Relaxed point defects in La4Mg3W3O18 (P-1)

Each is one defect in a periodic cell, named by the atoms that it adds and removes. Nearby atoms may have rearranged, and its site needn't be the most stable one. Unless it was free, the lattice is the bulk crystal's, which may come from another functional.

Cd in place of one La atom (CdLa7Mg6O36W6, charge -1), loosely relaxed in r2SCAN:
56
Lattice="-2.8449 -3.89 -8.2638 2.7802 3.9418 -8.2732 5.6357 -7.8394 0.0337" pbc="T T T"
Mg 2.803 -3.848 -13.869
La 5.576 -5.768 -13.816
La -0.051 -1.95 -13.802
O 3.154 -5.91 -13.596
O 2.4 -1.833 -13.482
O 4.469 -3.645 -12.611
O 1.252 0.386 -12.57
O 3.971 -8.086 -12.259
O 1.449 -4.211 -12.233
O 5.237 -5.759 -11.17
O 0.291 -2.021 -11.219
La 2.795 -5.935 -10.955
La 2.773 -1.87 -10.952
Mg 5.574 -7.813 -10.901
W -0.019 -3.896 -10.897
W 5.616 -3.876 -10.939
O -1.592 -3.706 -9.915
O 4.028 -3.722 -9.948
O 1.613 -7.742 -9.84
O 1.621 0.093 -9.84
O 6.913 -4.034 -9.668
O 4.108 -8.051 -9.608
O 1.271 -4.02 -9.624
O 4.153 -0.258 -9.512
O 3.015 -5.92 -8.429
O 2.993 1.915 -8.381
Mg -2.841 -3.889 -8.263
W 2.778 0.022 -8.254
O 2.609 -9.712 -8.184
W 2.773 -7.785 -8.225
Mg 2.795 -3.927 -8.209
O 2.526 -1.875 -8.125
O 1.375 -7.608 -7.024
O -1.278 -3.81 -6.868
O 4.347 -3.619 -6.91
O 1.429 0.309 -6.944
O 3.95 -7.902 -6.698
O 3.94 -0.047 -6.669
O 7.165 -4.09 -6.589
O 1.657 -4.239 -6.429
Mg 5.605 -7.79 -5.594
Cd 2.842 -6.044 -5.565
W 0.007 -3.923 -5.582
W 5.566 -3.893 -5.61
O 0.345 -2.045 -5.455
La 2.807 -1.875 -5.536
O 5.163 -5.738 -5.31
O 1.617 0.232 -4.285
O 4.165 -3.496 -4.245
O 4.324 -8.199 -3.97
O 1.039 -4.012 -3.838
O 3.113 -5.953 -2.928
O 2.462 -1.866 -2.869
La -0.014 -2.02 -2.707
La 5.605 -5.788 -2.641
Mg 2.779 -3.926 -2.641

Cd in place of one La atom (CdLa7Mg6O36W6, charge +1), loosely relaxed in r2SCAN:
56
Lattice="-2.8449 -3.89 -8.2638 2.7802 3.9418 -8.2732 5.6357 -7.8394 0.0337" pbc="T T T"
La -0.016 -1.996 -13.797
La 5.623 -5.893 -13.669
Mg 2.728 -3.885 -13.719
O 3.137 -5.911 -13.639
O 2.48 -1.857 -13.519
O 4.483 -3.749 -12.723
O 1.262 0.295 -12.527
O 3.911 -8.059 -12.193
O 1.414 -4.217 -12.217
O 5.223 -5.802 -11.162
O 0.293 -2.039 -11.223
La 2.722 -5.934 -11.058
W 5.576 -3.915 -10.92
La 2.771 -1.837 -10.931
Mg -0.02 -0.011 -10.941
W -0.058 -3.884 -10.835
O 3.948 -3.801 -9.997
O 1.768 -7.867 -9.864
O -1.646 -3.663 -9.881
O 1.654 0.087 -9.82
O 1.222 -4.011 -9.576
O 6.822 -4.033 -9.623
O 4.197 -0.231 -9.508
O 4.336 -8.211 -9.438
O 2.95 -5.928 -8.388
O 2.978 1.91 -8.359
W 2.955 -8.053 -8.335
Mg 8.375 -3.952 -8.211
Mg 2.755 -3.859 -8.216
O 2.558 -1.865 -8.154
W 2.836 0.022 -8.247
O 2.428 -9.751 -8.013
O 1.815 -6.544 -7.602
O 4.361 -3.634 -6.961
O 1.491 0.236 -6.885
O -1.301 -3.815 -6.838
O 3.809 -7.945 -6.661
O 4.023 -0.054 -6.687
O 7.173 -4.129 -6.534
O 1.674 -4.116 -6.43
W 5.542 -3.889 -5.65
Mg 5.575 -7.823 -5.639
W 0.023 -3.936 -5.586
La 2.734 -1.852 -5.553
Cd 2.808 -5.973 -5.458
O 5.144 -5.763 -5.361
O 0.254 -2.036 -5.431
O 4.138 -3.528 -4.271
O 1.548 0.242 -4.232
O 4.332 -8.16 -3.916
O 1.058 -3.991 -3.846
O 3.016 -5.988 -2.959
La 5.555 -5.948 -2.926
O 2.487 -1.859 -2.829
La 0.014 -2.039 -2.692
Mg 2.812 -3.937 -2.633

Cd in place of one La atom (CdLa7Mg6O36W6, atomic moments summing to 0.9 μB), loosely relaxed in r2SCAN:
56
Lattice="-2.8449 -3.89 -8.2638 2.7802 3.9418 -8.2732 5.6357 -7.8394 0.0337" pbc="T T T"
La -0.021 -1.981 -13.793
La 5.611 -5.888 -13.668
Mg 2.727 -3.886 -13.713
O 3.147 -5.903 -13.638
O 2.487 -1.863 -13.514
O 4.475 -3.77 -12.699
O 1.256 0.302 -12.529
O 3.907 -8.068 -12.19
O 1.415 -4.218 -12.211
O 0.308 -2.036 -11.225
La 2.739 -5.945 -11.057
O 5.212 -5.835 -11.138
W 5.571 -3.927 -10.923
La 2.799 -1.851 -10.936
Mg -0.019 -0.014 -10.941
W -0.059 -3.879 -10.838
O 3.905 -3.812 -9.999
O 1.781 -7.872 -9.919
O -1.647 -3.649 -9.882
O 1.665 0.085 -9.825
O 1.2 -4.016 -9.561
O 6.847 -4.041 -9.641
O 4.211 -0.221 -9.498
O 4.353 -8.205 -9.436
O 2.932 -5.938 -8.379
O 2.982 1.916 -8.361
W 2.964 -8.053 -8.334
W 2.839 0.028 -8.253
Mg 2.758 -3.865 -8.218
Mg 8.367 -3.936 -8.212
O 2.563 -1.861 -8.151
O 2.38 -9.744 -7.998
O 1.8 -6.568 -7.597
O 4.369 -3.654 -6.974
O -1.298 -3.814 -6.85
O 1.493 0.245 -6.891
O 3.829 -7.978 -6.651
O 4.023 -0.051 -6.685
O 7.203 -4.115 -6.534
O 1.67 -4.095 -6.439
W 5.549 -3.897 -5.651
Mg 5.578 -7.822 -5.635
W 0.015 -3.928 -5.587
La 2.735 -1.862 -5.556
Cd 2.817 -5.977 -5.452
O 5.191 -5.77 -5.372
O 0.272 -2.02 -5.411
O 4.13 -3.534 -4.294
O 1.558 0.246 -4.233
O 4.331 -8.14 -3.93
O 1.057 -3.985 -3.846
O 2.971 -5.967 -2.934
La 5.514 -5.937 -2.907
O 2.477 -1.857 -2.833
La -0.004 -2.024 -2.702
Mg 2.815 -3.936 -2.639
